Relaxed surfaces of Tl2HfO3 (P21/m)

Miller indices refer to the conventional cell with roughly a = 8.1 Å, b = 3.9 Å, c = 8.7 Å, beta = 104.0°. A slab's termination, or an adsorbate's site, needn't be the most stable one. Unless it was free, the lattice is the bulk crystal's, which may come from another functional.

A (10-1) slab (6 Hf, 18 O and 12 Tl atoms), relaxed in r2SCAN:
36
Lattice="3.9775 0 0 0 10.3728 0 0 0 36.6036" pbc="T T F"
Tl 2.983 4.231 7.965
O 0.994 4.96 9.132
O 0.994 7.688 10.841
Tl 2.983 9.11 10.78
Hf 0.994 5.76 10.899
O 2.983 5.478 11.379
O 0.994 4.637 12.76
Hf 2.983 4.572 13.311
Tl 0.994 1.266 13.363
O 2.983 2.737 13.992
Tl 2.983 8.17 14.23
O 2.983 5.8 14.808
O 0.994 0.934 15.804
O 0.994 8.166 15.844
Tl 2.983 2.461 16.394
Tl 0.994 5.807 16.461
Hf 0.994 9.769 16.958
O 2.983 9.768 17.516
O 0.994 10.158 19.087
Hf 2.983 10.157 19.646
Tl 2.983 3.746 20.143
Tl 0.994 7.093 20.209
O 2.983 1.387 20.76
O 2.983 8.619 20.8
O 0.994 3.753 21.795
Tl 0.994 1.383 22.373
O 0.994 6.816 22.612
Tl 2.983 8.287 23.241
Hf 0.994 4.981 23.292
O 2.983 4.916 23.844
O 0.994 4.075 25.224
Hf 2.983 3.793 25.705
Tl 0.994 0.443 25.824
O 2.983 1.865 25.763
O 2.983 4.593 27.472
Tl 0.994 5.322 28.639
